Relaxed structures from a DFT study of the reaction O-H* + O-Zr(NEtMe)3* → (O)2Zr(NEtMe)2* + HNEtMe (later ligand exchange; following O-H* + Zr(NEtMe)4 → O-Zr(NEtMe)3* + HNEtMe; the grafted Zr is bonded to one O of the surface) on amorphous SiO2 with 4.1 OH per nm²

They can include metastable forms and reference structures, such as a clean host or a free molecule. Learned potentials proposed many of the starting structures, and made any amorphous part.

A slab (C9H35N3O60Si29Zr), relaxed in r2SCAN+rVV10 with the first 34 atoms held:
137
Lattice="12.0481 0 0 -0.1842 12.0409 0 0 0 27.5" pbc="T T F"
H 6.495 8.504 6
H 1.397 2.37 6.221
H 5.891 4.253 6.189
H 11.44 11.547 6.235
O 0.269 11.591 6.618
O 0.771 2.226 6.933
O 8.161 3.645 7.092
H 10.633 4.226 7.212
Si 6.606 3.958 7.436
Si 6.571 8.685 7.449
Si 0.771 0.764 7.654
O 7.192 10.182 7.743
H 2.94 4.14 7.884
Si 9.444 3.98 8.027
O 5.941 2.668 8.148
O 7.549 7.546 8.092
O 5.076 8.57 8.086
O 2.237 0.405 8.21
O 6.488 5.182 8.481
O 9.145 0.083 8.704
O 11.695 0.874 8.784
O 9.067 5.368 8.81
O 3.884 10.753 8.875
O 9.703 2.679 8.951
Si 7.654 6.183 8.968
Si 7.948 10.878 9
Si 3.326 0.06 9.347
Si 10.2 1.178 9.301
Si 4.285 9.267 9.312
O 8.806 9.659 9.647
O 2.968 8.441 9.835
O 6.863 11.426 10.101
O 5.329 9.28 10.562
O 2.308 11.819 10.685
Si 3.011 4.292 9.329
O 2.998 5.887 9.469
O 4.47 1.166 9.662
Si 5.365 2.517 9.67
O 4.381 3.749 9.988
O 1.803 3.574 10.142
O 7.329 6.415 10.539
Si 2.841 7.023 10.575
O 6.523 2.637 10.815
O 10.351 1.086 10.901
Si 9.198 9.481 11.216
O 1.39 6.801 11.273
O 10.687 9.995 11.497
O 11.729 3.263 11.551
O 4.123 7.031 11.582
Si 1.295 3.303 11.658
O 9.005 7.967 11.716
Si 7.107 11.495 11.707
O 9.05 3.184 11.756
Si 10.449 2.353 11.913
Si 4.958 8.402 11.91
O 7.963 0.87 12.022
Si 7.617 2.443 12.004
Si 7.662 7.09 11.963
Si 2.012 0.279 12.141
O 8.18 10.368 12.103
O 1.95 1.914 12.22
O 0.338 11.776 12.365
O 6.405 7.994 12.48
O 1.685 4.576 12.618
Si 1.155 6.121 12.731
O 5.863 11.34 12.732
Si 11.444 10.558 12.807
O 3.977 9.258 12.86
O 7.951 6.077 13.184
O 11.698 6.132 13.346
O 2.761 11.62 13.271
O 10.702 1.818 13.409
H 4.744 4.205 13.382
O 0.241 9.293 13.351
O 7.18 2.777 13.524
O 1.957 7.153 13.713
O 10.409 11.204 13.893
Si 3.364 10.274 13.962
H 3.776 5.444 14.212
C 4.646 4.787 14.311
H 3.362 2.588 14.411
H 5.521 5.445 14.372
Si 1.164 8.432 14.374
Si 5.93 11.337 14.385
Si 10.305 0.667 14.472
Si 8.177 6.525 14.747
O 8.733 0.863 14.777
H 8.024 10.678 14.768
O 6.203 0.8 14.932
Si 7.43 1.868 14.885
Si 11.225 6.515 14.882
O 9.71 7.032 14.871
O 2.279 9.484 14.881
O 7.126 10.358 14.91
O 4.561 10.707 14.942
H 7.161 8.565 15.067
H 1.973 4.561 15.26
O 7.148 7.618 15.29
C 3.452 2.999 15.427
O 0.145 7.729 15.424
N 4.568 3.924 15.477
H 1.293 2.957 15.637
H 8.297 4.366 15.552
O 7.886 5.237 15.701
O 11.205 0.8 15.81
C 2.125 3.642 15.834
O 11.27 5.212 15.841
H 0.058 4.748 15.948
H 4.352 7.107 15.879
H 3.651 2.154 16.092
O 7.542 2.799 16.152
H 10.939 1.45 16.463
H 2.142 3.896 16.897
Zr 6.029 4.163 16.876
C 4.009 7.174 16.913
H 3.421 8.087 17.015
H 3.359 6.318 17.114
H 5.428 1.31 17.154
H 5.846 8.041 17.601
N 5.948 5.966 17.842
C 5.189 7.197 17.865
C 5.416 1.524 18.227
H 7.83 6.852 18.278
N 5.423 2.971 18.421
H 7.528 1.169 18.474
H 4.466 1.116 18.607
H 7.729 5.117 18.604
C 7.156 6.06 18.636
H 6.343 11.762 18.671
C 6.586 0.792 18.876
H 4.836 7.391 18.892
H 6.939 6.246 19.698
C 5.073 3.355 19.775
H 5.006 4.44 19.846
H 6.595 0.923 19.959
H 4.098 2.932 20.061
H 5.805 3.009 20.517

A slab (C9H35N3O60Si29Zr), relaxed in r2SCAN+rVV10 with the first 34 atoms held:
137
Lattice="12.0481 0 0 -0.1842 12.0409 0 0 0 27.5" pbc="T T F"
H 6.495 8.504 6
H 1.397 2.37 6.221
H 5.891 4.253 6.189
H 11.44 11.547 6.235
O 0.269 11.591 6.618
O 0.771 2.226 6.933
O 8.161 3.645 7.092
H 10.633 4.226 7.212
Si 6.606 3.958 7.436
Si 6.571 8.685 7.449
Si 0.771 0.764 7.654
O 7.192 10.182 7.743
H 2.94 4.14 7.884
Si 9.444 3.98 8.027
O 5.941 2.668 8.148
O 7.549 7.546 8.092
O 5.076 8.57 8.086
O 2.237 0.405 8.21
O 6.488 5.182 8.481
O 9.145 0.083 8.704
O 11.695 0.874 8.784
O 9.067 5.368 8.81
O 3.884 10.753 8.875
O 9.703 2.679 8.951
Si 7.654 6.183 8.968
Si 7.948 10.878 9
Si 3.326 0.06 9.347
Si 10.2 1.178 9.301
Si 4.285 9.267 9.312
O 8.806 9.659 9.647
O 2.968 8.441 9.835
O 6.863 11.426 10.101
O 5.329 9.28 10.562
O 2.308 11.819 10.685
Si 3.011 4.291 9.329
O 2.999 5.886 9.468
O 4.471 1.166 9.662
Si 5.366 2.518 9.671
O 4.382 3.749 9.988
O 1.805 3.572 10.143
O 7.327 6.415 10.538
Si 2.841 7.022 10.573
O 6.524 2.638 10.816
O 10.351 1.087 10.901
Si 9.196 9.48 11.216
O 1.39 6.797 11.271
O 10.686 9.992 11.499
O 11.731 3.263 11.554
O 4.123 7.031 11.582
Si 1.298 3.301 11.66
O 9.003 7.966 11.716
Si 7.107 11.496 11.707
O 9.051 3.185 11.758
Si 10.45 2.354 11.914
Si 4.957 8.402 11.91
O 7.961 0.871 12.024
Si 7.617 2.444 12.006
Si 7.659 7.089 11.963
Si 2.01 0.276 12.141
O 8.181 10.37 12.103
O 1.952 1.911 12.221
O 0.334 11.778 12.359
O 6.404 7.995 12.481
O 1.693 4.573 12.619
Si 1.157 6.116 12.73
O 5.86 11.339 12.729
Si 11.443 10.559 12.806
O 3.975 9.258 12.86
O 7.947 6.073 13.18
O 11.7 6.123 13.343
O 2.751 11.612 13.274
O 10.704 1.817 13.409
O 0.245 9.299 13.353
O 7.18 2.78 13.527
H 4.853 4.564 13.514
O 1.954 7.152 13.711
O 10.409 11.205 13.893
Si 3.361 10.269 13.965
H 3.436 2.75 14.319
H 3.726 5.591 14.428
Si 1.162 8.43 14.374
Si 5.928 11.336 14.381
Si 10.305 0.667 14.473
C 4.65 5.006 14.5
H 5.442 5.733 14.71
Si 8.174 6.518 14.743
O 8.733 0.862 14.774
H 8.023 10.677 14.761
O 6.202 0.8 14.927
Si 7.43 1.865 14.885
Si 11.224 6.506 14.879
O 9.709 7.02 14.868
O 2.285 9.47 14.889
O 7.125 10.357 14.904
O 4.559 10.709 14.941
H 7.169 8.564 15.066
H 1.977 4.586 15.314
O 7.154 7.618 15.29
C 3.497 3.058 15.373
O 0.141 7.723 15.419
N 4.588 3.995 15.545
H 8.271 4.355 15.526
H 1.336 2.942 15.556
O 7.878 5.23 15.694
O 11.204 0.801 15.811
C 2.148 3.629 15.815
O 11.271 5.205 15.84
H 0.057 4.736 15.942
H 3.702 2.153 15.953
O 7.542 2.787 16.159
H 10.934 1.448 16.467
H 2.15 3.799 16.895
Zr 6.054 4.131 16.947
H 4.102 6.528 16.996
H 5.393 1.28 17.12
H 5.288 7.837 17.138
C 4.886 6.943 17.635
N 5.919 5.957 17.882
H 8.536 5.057 18.121
C 5.367 1.459 18.199
H 7.479 7.335 18.177
N 5.404 2.897 18.443
H 7.468 1.046 18.463
H 4.403 1.058 18.549
H 4.413 7.266 18.574
H 6.246 11.657 18.6
C 6.994 6.488 18.691
C 6.511 0.679 18.84
C 8.034 5.424 19.022
H 7.579 4.578 19.545
H 6.585 6.895 19.631
H 8.814 5.831 19.666
C 5.022 3.243 19.798
H 6.509 0.775 19.927
H 4.998 4.327 19.911
H 4.024 2.85 20.038
H 5.716 2.84 20.549

A slab (C9H35N3O60Si29Zr), relaxed in r2SCAN+rVV10 with the first 34 atoms held:
137
Lattice="12.0481 0 0 -0.1842 12.0409 0 0 0 27.5" pbc="T T F"
H 6.495 8.504 6
H 1.397 2.37 6.221
H 5.891 4.253 6.189
H 11.44 11.547 6.235
O 0.269 11.591 6.618
O 0.771 2.226 6.933
O 8.161 3.645 7.092
H 10.633 4.226 7.212
Si 6.606 3.958 7.436
Si 6.571 8.685 7.449
Si 0.771 0.764 7.654
O 7.192 10.182 7.743
H 2.94 4.14 7.884
Si 9.444 3.98 8.027
O 5.941 2.668 8.148
O 7.549 7.546 8.092
O 5.076 8.57 8.086
O 2.237 0.405 8.21
O 6.488 5.182 8.481
O 9.145 0.083 8.704
O 11.695 0.874 8.784
O 9.067 5.368 8.81
O 3.884 10.753 8.875
O 9.703 2.679 8.951
Si 7.654 6.183 8.968
Si 7.948 10.878 9
Si 3.326 0.06 9.347
Si 10.2 1.178 9.301
Si 4.285 9.267 9.312
O 8.806 9.659 9.647
O 2.968 8.441 9.835
O 6.863 11.426 10.101
O 5.329 9.28 10.562
O 2.308 11.819 10.685
Si 3.01 4.29 9.329
O 2.994 5.884 9.472
O 4.47 1.166 9.662
Si 5.365 2.517 9.67
O 4.381 3.749 9.989
O 1.803 3.565 10.136
O 7.329 6.413 10.539
Si 2.838 7.023 10.574
O 6.524 2.636 10.813
O 10.353 1.087 10.901
Si 9.193 9.479 11.218
O 1.385 6.807 11.268
O 11.729 3.264 11.55
O 10.682 9.991 11.502
O 4.119 7.031 11.584
Si 1.295 3.3 11.653
O 9.002 7.965 11.719
Si 7.106 11.498 11.708
O 9.051 3.186 11.757
Si 10.45 2.354 11.913
Si 4.956 8.401 11.91
O 7.97 0.871 12.016
Si 7.618 2.443 12
Si 7.659 7.087 11.965
Si 2.007 0.276 12.14
O 8.173 10.366 12.103
O 1.948 1.911 12.219
O 0.332 11.777 12.357
O 6.402 7.992 12.48
O 1.69 4.578 12.603
Si 1.153 6.12 12.724
O 5.861 11.36 12.736
Si 11.442 10.558 12.808
O 3.979 9.261 12.86
O 7.947 6.074 13.186
O 11.697 6.124 13.339
O 2.747 11.612 13.274
O 10.705 1.819 13.408
H 4.755 4.234 13.395
O 0.246 9.299 13.355
O 7.173 2.775 13.519
O 1.954 7.148 13.71
O 10.409 11.206 13.895
Si 3.362 10.27 13.965
H 3.722 5.382 14.277
H 3.46 2.443 14.382
C 4.621 4.761 14.351
Si 1.164 8.427 14.374
Si 5.926 11.35 14.39
Si 10.303 0.669 14.472
H 5.46 5.458 14.459
Si 8.169 6.523 14.749
O 8.729 0.864 14.768
H 8.02 10.699 14.773
Si 7.43 1.874 14.883
Si 11.232 6.496 14.881
O 9.712 6.994 14.887
O 2.288 9.467 14.888
O 7.124 10.369 14.905
O 4.556 10.717 14.941
O 6.202 0.809 14.952
H 1.929 4.321 15.106
H 7.178 8.585 15.051
O 7.161 7.64 15.28
C 3.499 2.869 15.395
O 0.141 7.72 15.419
N 4.574 3.838 15.474
H 1.341 2.72 15.599
H 8.246 4.365 15.573
C 2.133 3.46 15.749
O 7.844 5.246 15.709
O 11.196 0.802 15.814
O 11.305 5.19 15.835
H 0.092 4.719 15.917
H 3.718 2.044 16.078
O 7.559 2.812 16.146
H 10.924 1.447 16.472
H 3.852 6.38 16.579
H 4.927 7.783 16.73
H 2.128 3.79 16.791
Zr 6.004 4.138 16.878
C 4.544 6.894 17.25
H 6.235 1.204 17.562
N 5.616 6.007 17.656
H 7.013 7.538 18.012
H 3.967 7.242 18.12
H 8.272 5.372 18.193
H 4.669 0.924 18.319
C 5.605 1.49 18.404
N 5.387 2.929 18.417
C 6.559 6.678 18.529
H 2.706 3.101 18.995
C 7.652 5.736 19.019
H 6.105 1.159 19.326
H 6.024 7.09 19.401
H 7.227 4.878 19.549
H 4.724 4.463 19.646
C 4.752 3.371 19.652
H 8.326 6.249 19.707
C 3.334 2.838 19.85
H 3.318 1.753 19.962
H 5.368 3.062 20.514
H 2.89 3.27 20.748

A slab (C9H35N3O60Si29Zr), relaxed in r2SCAN+rVV10 with the first 34 atoms held:
137
Lattice="12.0481 0 0 -0.1842 12.0409 0 0 0 27.5" pbc="T T F"
H 6.495 8.504 6
H 1.397 2.37 6.221
H 5.891 4.253 6.189
H 11.44 11.547 6.236
O 0.269 11.59 6.618
O 0.771 2.226 6.933
O 8.161 3.645 7.092
H 10.634 4.226 7.212
Si 6.606 3.958 7.436
Si 6.571 8.685 7.449
Si 0.771 0.764 7.654
O 7.192 10.182 7.744
H 2.94 4.14 7.884
Si 9.444 3.98 8.027
O 5.941 2.668 8.148
O 7.549 7.546 8.092
O 5.076 8.57 8.086
O 2.237 0.405 8.21
O 6.488 5.182 8.481
O 9.145 0.083 8.704
O 11.695 0.874 8.784
O 9.067 5.368 8.81
O 3.884 10.753 8.875
O 9.703 2.679 8.951
Si 7.654 6.183 8.968
Si 7.948 10.878 9
Si 3.326 0.06 9.346
Si 10.2 1.178 9.301
Si 4.285 9.267 9.312
O 8.806 9.659 9.647
O 2.968 8.441 9.835
O 6.863 11.426 10.101
O 5.329 9.28 10.562
O 2.308 11.819 10.685
Si 3.02 4.293 9.327
O 3.027 5.889 9.453
O 4.471 1.163 9.659
Si 5.367 2.512 9.669
O 4.386 3.744 9.992
O 1.808 3.589 10.144
O 7.317 6.419 10.535
Si 2.854 7.017 10.564
O 6.525 2.612 10.813
O 10.34 1.089 10.902
O 1.402 6.783 11.249
Si 9.196 9.47 11.215
O 11.72 3.269 11.523
O 10.68 9.994 11.499
O 4.132 7.028 11.577
Si 1.286 3.308 11.653
O 8.999 7.957 11.713
Si 7.105 11.487 11.706
O 9.034 3.18 11.767
Si 10.444 2.362 11.909
Si 4.961 8.399 11.911
Si 7.606 2.431 12.014
Si 7.656 7.079 11.965
Si 2.003 0.282 12.14
O 7.959 0.857 12.058
O 8.172 10.354 12.102
O 1.943 1.919 12.218
O 0.326 11.789 12.367
O 6.404 7.987 12.497
O 1.666 4.575 12.626
Si 1.158 6.127 12.715
O 5.86 11.316 12.725
Si 11.412 10.585 12.813
O 3.971 9.258 12.85
O 7.949 6.039 13.161
O 11.694 6.168 13.302
O 2.756 11.622 13.27
O 10.717 1.846 13.402
O 0.217 9.331 13.376
O 7.128 2.767 13.524
O 1.954 7.177 13.684
O 10.336 11.24 13.856
H 3.936 3.526 13.969
Si 3.366 10.275 13.955
Si 1.163 8.451 14.356
Si 5.956 11.269 14.376
Si 10.326 0.708 14.487
H 8.01 10.377 14.493
H 3.495 5.093 14.666
Si 8.282 6.415 14.719
Si 11.223 6.552 14.835
O 9.729 7.161 14.753
O 6.251 0.72 14.948
O 8.784 1.017 14.872
Si 7.384 1.867 14.881
C 3.783 4.067 14.904
O 2.285 9.485 14.88
O 7.127 10.245 14.86
O 4.568 10.686 14.939
H 1.819 3.2 15.125
H 7.012 8.23 15.167
H 4.738 4.088 15.431
O 7.138 7.302 15.412
O 0.163 7.736 15.417
O 8.456 5.04 15.584
O 11.317 0.759 15.745
C 2.717 3.37 15.743
H 9.397 4.866 15.769
O 11.271 5.252 15.777
H 3.088 2.371 16.023
H 7.56 3.701 16.072
O 7.23 2.786 16.183
H 11.385 1.532 16.355
N 2.319 4.096 16.949
H 1.546 0.82 17.226
Zr 0.33 4.337 17.27
H 4.095 5.185 17.371
H 1.053 6.808 17.633
H 9.48 2.021 17.655
H 9.798 3.75 17.747
C 3.434 4.434 17.816
N 11.542 2.54 17.881
H 4.046 3.546 18.03
H 10.718 7.538 17.997
C 10.119 2.772 18.135
C 1.424 1.04 18.288
H 11.898 8.806 18.342
H 11.394 0.501 18.357
H 2.083 1.873 18.543
C 12.026 1.365 18.604
C 0.601 6.801 18.641
C 11.528 7.832 18.668
H 3.061 4.829 18.762
H 1.745 0.163 18.852
N 0.184 5.438 18.951
H 9.896 2.773 19.21
H 1.412 7.103 19.32
H 11.902 1.538 19.685
H 11.116 7.944 19.672
C 11.789 5.224 20.308
H 11.605 4.161 20.475
H 10.862 5.765 20.539
H 0.503 5.552 21.028

A slab (C9H35N3O60Si29Zr), relaxed in r2SCAN+rVV10 with the first 34 atoms held:
137
Lattice="12.0481 0 0 -0.1842 12.0409 0 0 0 27.5" pbc="T T F"
H 6.495 8.504 6
H 1.397 2.37 6.221
H 5.891 4.253 6.189
H 11.44 11.547 6.236
O 0.269 11.59 6.618
O 0.771 2.226 6.933
O 8.161 3.645 7.092
H 10.634 4.226 7.212
Si 6.606 3.958 7.436
Si 6.571 8.685 7.449
Si 0.771 0.764 7.654
O 7.192 10.182 7.744
H 2.94 4.14 7.884
Si 9.444 3.98 8.027
O 5.941 2.668 8.148
O 7.549 7.546 8.092
O 5.076 8.57 8.086
O 2.237 0.405 8.21
O 6.488 5.182 8.481
O 9.145 0.083 8.704
O 11.695 0.874 8.784
O 9.067 5.368 8.81
O 3.884 10.753 8.875
O 9.703 2.679 8.951
Si 7.654 6.183 8.968
Si 7.948 10.878 9
Si 3.326 0.06 9.346
Si 10.2 1.178 9.301
Si 4.285 9.267 9.312
O 8.806 9.659 9.647
O 2.968 8.441 9.835
O 6.863 11.426 10.101
O 5.329 9.28 10.562
O 2.308 11.819 10.685
Si 3.019 4.293 9.327
O 3.025 5.889 9.454
O 4.471 1.163 9.659
Si 5.366 2.512 9.669
O 4.385 3.743 9.992
O 1.807 3.587 10.143
O 7.318 6.42 10.535
Si 2.854 7.017 10.564
O 6.525 2.612 10.812
O 10.339 1.089 10.902
O 1.402 6.786 11.25
Si 9.196 9.471 11.215
O 11.719 3.269 11.524
O 10.68 9.996 11.5
O 4.132 7.027 11.576
Si 1.285 3.308 11.652
O 9 7.958 11.713
Si 7.105 11.487 11.706
O 9.033 3.18 11.769
Si 10.443 2.362 11.91
Si 4.961 8.398 11.91
Si 7.605 2.431 12.014
Si 7.657 7.079 11.964
Si 2.004 0.281 12.14
O 7.958 0.857 12.058
O 8.173 10.354 12.102
O 1.942 1.918 12.216
O 0.328 11.787 12.371
O 6.404 7.986 12.498
O 1.667 4.575 12.622
Si 1.159 6.128 12.716
O 5.86 11.313 12.725
O 3.97 9.257 12.849
Si 11.412 10.584 12.816
O 7.953 6.038 13.159
O 11.697 6.166 13.305
O 2.758 11.623 13.27
O 10.716 1.845 13.403
O 0.213 9.329 13.379
O 7.124 2.766 13.523
O 1.956 7.175 13.687
H 3.89 3.349 13.901
O 10.337 11.241 13.859
Si 3.366 10.275 13.955
Si 1.163 8.45 14.358
Si 5.955 11.267 14.376
Si 10.322 0.709 14.489
H 8.01 10.375 14.492
H 3.537 4.925 14.627
Si 8.286 6.406 14.718
C 3.766 3.88 14.846
Si 11.228 6.547 14.84
O 9.733 7.152 14.759
O 6.247 0.718 14.948
O 8.779 1.019 14.87
Si 7.378 1.866 14.879
O 2.284 9.486 14.879
O 7.128 10.245 14.861
O 4.568 10.681 14.939
H 1.755 3.125 15.052
H 7.013 8.217 15.172
H 4.72 3.837 15.374
O 7.141 7.288 15.415
O 0.166 7.733 15.421
O 8.461 5.027 15.576
C 2.661 3.228 15.671
O 11.307 0.765 15.752
H 9.402 4.85 15.761
O 11.282 5.244 15.778
H 2.973 2.204 15.929
H 7.557 3.697 16.073
O 7.221 2.784 16.182
H 11.351 1.531 16.372
N 2.309 3.952 16.892
H 1.473 0.781 17.296
Zr 0.341 4.299 17.254
H 4.148 4.927 17.326
H 1.186 6.728 17.583
H 9.414 2.104 17.679
H 9.798 3.82 17.759
C 3.445 4.207 17.76
N 11.494 2.546 17.903
H 4.006 3.281 17.953
H 10.932 7.615 18.094
C 10.081 2.833 18.154
H 11.285 0.51 18.378
C 1.329 0.999 18.356
H 0.168 8.793 18.373
C 11.932 1.36 18.637
H 2.003 1.812 18.633
C 0.793 6.739 18.616
H 3.101 4.604 18.716
C 11.799 7.846 18.717
H 1.611 0.111 18.923
N 0.301 5.404 18.937
H 9.858 2.85 19.228
H 1.662 6.976 19.25
H 11.789 1.539 19.714
H 11.459 7.977 19.745
C 11.959 5.207 20.312
H 11.703 4.159 20.478
H 11.091 5.813 20.596
H 0.733 5.465 20.996

A slab (C6H26N2O60Si29Zr), relaxed in r2SCAN+rVV10 with the first 34 atoms held:
124
Lattice="12.0481 0 0 -0.1842 12.0409 0 0 0 27.5" pbc="T T F"
H 6.495 8.504 6
H 1.397 2.37 6.221
H 5.891 4.253 6.189
H 11.44 11.547 6.236
O 0.269 11.59 6.618
O 0.771 2.226 6.933
O 8.161 3.645 7.092
H 10.634 4.226 7.212
Si 6.606 3.958 7.436
Si 6.571 8.685 7.449
Si 0.771 0.764 7.654
O 7.192 10.182 7.744
H 2.94 4.14 7.884
Si 9.444 3.98 8.027
O 5.941 2.668 8.148
O 7.549 7.546 8.092
O 5.076 8.57 8.086
O 2.237 0.405 8.21
O 6.488 5.182 8.481
O 9.145 0.083 8.704
O 11.695 0.874 8.784
O 9.067 5.368 8.81
O 3.884 10.753 8.875
O 9.703 2.679 8.951
Si 7.654 6.183 8.968
Si 7.948 10.878 9
Si 3.326 0.06 9.346
Si 10.2 1.178 9.301
Si 4.285 9.267 9.312
O 8.806 9.659 9.647
O 2.968 8.441 9.835
O 6.863 11.426 10.101
O 5.329 9.28 10.562
O 2.308 11.819 10.685
Si 3.022 4.291 9.319
O 3.028 5.888 9.431
O 4.467 1.165 9.656
Si 5.359 2.514 9.664
O 4.387 3.75 9.988
O 1.815 3.563 10.12
O 7.325 6.416 10.536
Si 2.849 7.01 10.546
O 6.512 2.609 10.807
O 10.335 1.103 10.902
O 1.385 6.761 11.201
Si 9.175 9.492 11.236
O 11.718 3.296 11.478
Si 1.286 3.298 11.628
O 4.126 7.015 11.561
O 10.623 10.053 11.627
O 9.004 3.208 11.716
O 8.995 7.97 11.715
Si 7.08 11.501 11.708
Si 10.424 2.412 11.862
Si 4.957 8.384 11.903
Si 7.592 2.443 12.003
Si 7.661 7.078 11.966
Si 1.993 0.261 12.142
O 7.943 0.868 12.062
O 8.128 10.356 12.113
O 1.916 1.901 12.207
O 0.326 11.764 12.405
O 6.397 7.971 12.492
O 1.698 4.565 12.586
Si 1.155 6.111 12.673
O 5.822 11.332 12.713
O 3.97 9.232 12.853
Si 11.375 10.628 12.942
O 7.967 6.045 13.164
O 11.701 6.091 13.277
O 2.744 11.583 13.262
O 10.674 1.947 13.369
O 7.111 2.798 13.508
O 0.094 9.335 13.547
O 1.928 7.198 13.613
Si 3.345 10.234 13.957
O 10.412 11.391 14.034
Si 1.12 8.397 14.395
Si 5.917 11.285 14.364
Si 10.324 0.898 14.554
H 3.272 1.954 14.641
H 3.163 4.393 14.648
H 8.009 10.512 14.596
Si 8.285 6.416 14.726
Si 11.256 6.377 14.842
O 9.783 7.037 14.808
O 6.205 0.743 14.916
O 8.746 1.082 14.881
Si 7.329 1.9 14.873
O 2.264 9.437 14.878
O 7.108 10.29 14.86
O 4.543 10.674 14.934
H 7.08 8.309 15.117
O 7.186 7.383 15.381
O 0.214 7.541 15.445
H 2.085 1.043 15.591
C 2.74 1.918 15.599
O 8.329 5.042 15.61
C 2.73 4.364 15.657
O 11.269 4.988 15.662
H 2.037 5.213 15.722
O 11.234 1.388 15.779
N 1.958 3.128 15.8
H 9.242 4.821 15.853
H 7.409 3.729 16.085
O 7.106 2.803 16.175
Zr 0.014 3.177 16.285
H 3.486 1.77 16.387
H 4.355 5.494 16.497
H 4.579 3.755 16.636
C 3.836 4.552 16.689
H 9.597 2.746 17.434
H 3.43 4.587 17.701
H 9.81 4.475 17.872
N 0.136 3.104 18.313
C 9.74 3.456 18.26
H 2.196 2.776 18.541
H 8.825 3.396 18.849
C 1.296 2.858 19.148
C 10.96 3.117 19.099
H 10.819 2.137 19.58
H 1.181 1.925 19.716
H 1.443 3.668 19.875
H 11.052 3.852 19.913

A slab (C6H26N2O60Si29Zr), relaxed in r2SCAN+rVV10 with the first 34 atoms held:
124
Lattice="12.0481 0 0 -0.1842 12.0409 0 0 0 27.5" pbc="T T F"
H 6.495 8.504 6
H 1.397 2.37 6.221
H 5.891 4.253 6.189
H 11.44 11.547 6.236
O 0.269 11.59 6.618
O 0.771 2.226 6.933
O 8.161 3.645 7.092
H 10.634 4.226 7.212
Si 6.606 3.958 7.436
Si 6.571 8.685 7.449
Si 0.771 0.764 7.654
O 7.192 10.182 7.744
H 2.94 4.14 7.884
Si 9.444 3.98 8.027
O 5.941 2.668 8.148
O 7.549 7.546 8.092
O 5.076 8.57 8.086
O 2.237 0.405 8.21
O 6.488 5.182 8.481
O 9.145 0.083 8.704
O 11.695 0.874 8.784
O 9.067 5.368 8.81
O 3.884 10.753 8.875
O 9.703 2.679 8.951
Si 7.654 6.183 8.968
Si 7.948 10.878 9
Si 3.326 0.06 9.346
Si 10.2 1.178 9.301
Si 4.285 9.267 9.312
O 8.806 9.659 9.647
O 2.968 8.441 9.835
O 6.863 11.426 10.101
O 5.329 9.28 10.562
O 2.308 11.819 10.685
Si 3.022 4.29 9.319
O 3.029 5.887 9.431
O 4.466 1.165 9.657
Si 5.359 2.514 9.664
O 4.387 3.75 9.989
O 1.815 3.563 10.12
O 7.326 6.415 10.537
Si 2.849 7.01 10.545
O 6.511 2.609 10.807
O 10.335 1.103 10.902
O 1.385 6.761 11.201
Si 9.175 9.492 11.236
O 11.719 3.296 11.48
Si 1.287 3.298 11.629
O 4.125 7.015 11.561
O 10.624 10.052 11.626
O 9.004 3.209 11.714
O 8.995 7.97 11.716
Si 7.081 11.501 11.708
Si 10.423 2.413 11.861
Si 4.957 8.384 11.903
Si 7.592 2.444 12.002
Si 7.661 7.078 11.966
Si 1.994 0.262 12.142
O 7.944 0.868 12.062
O 8.129 10.356 12.113
O 1.918 1.901 12.209
O 0.326 11.764 12.406
O 6.397 7.971 12.492
O 1.699 4.566 12.586
Si 1.155 6.111 12.672
O 5.824 11.332 12.713
O 3.97 9.232 12.853
Si 11.375 10.628 12.941
O 7.967 6.047 13.166
O 11.702 6.09 13.277
O 2.744 11.584 13.263
O 10.67 1.948 13.369
O 7.113 2.799 13.507
O 0.094 9.336 13.548
O 1.929 7.2 13.612
Si 3.345 10.235 13.957
O 10.41 11.391 14.032
Si 1.121 8.397 14.394
Si 5.917 11.287 14.364
Si 10.322 0.897 14.552
H 3.213 4.339 14.637
H 8.013 10.533 14.623
H 3.269 1.918 14.684
Si 8.285 6.421 14.727
Si 11.258 6.378 14.843
O 9.785 7.039 14.809
O 6.202 0.746 14.915
O 8.744 1.079 14.882
Si 7.328 1.902 14.872
O 2.264 9.438 14.878
O 7.11 10.296 14.864
O 4.544 10.674 14.934
H 7.086 8.318 15.116
O 7.188 7.392 15.379
O 0.215 7.541 15.445
C 2.73 1.914 15.639
C 2.746 4.358 15.631
O 8.327 5.049 15.615
H 2.061 5.215 15.635
H 2.07 1.043 15.652
O 11.27 4.99 15.664
O 11.233 1.385 15.777
N 1.958 3.136 15.8
H 9.239 4.829 15.862
H 7.409 3.732 16.081
O 7.108 2.806 16.173
Zr 0.012 3.176 16.28
H 3.471 1.782 16.435
H 4.359 5.503 16.476
H 4.545 3.77 16.709
C 3.816 4.581 16.693
H 9.599 2.763 17.392
H 3.37 4.675 17.685
H 9.804 4.476 17.89
C 9.732 3.445 18.243
N 0.128 3.094 18.308
H 2.19 2.787 18.548
H 8.811 3.361 18.818
C 1.284 2.842 19.148
C 10.945 3.079 19.083
H 10.799 2.084 19.53
H 1.175 1.895 19.694
H 1.413 3.638 19.894
H 11.027 3.788 19.92
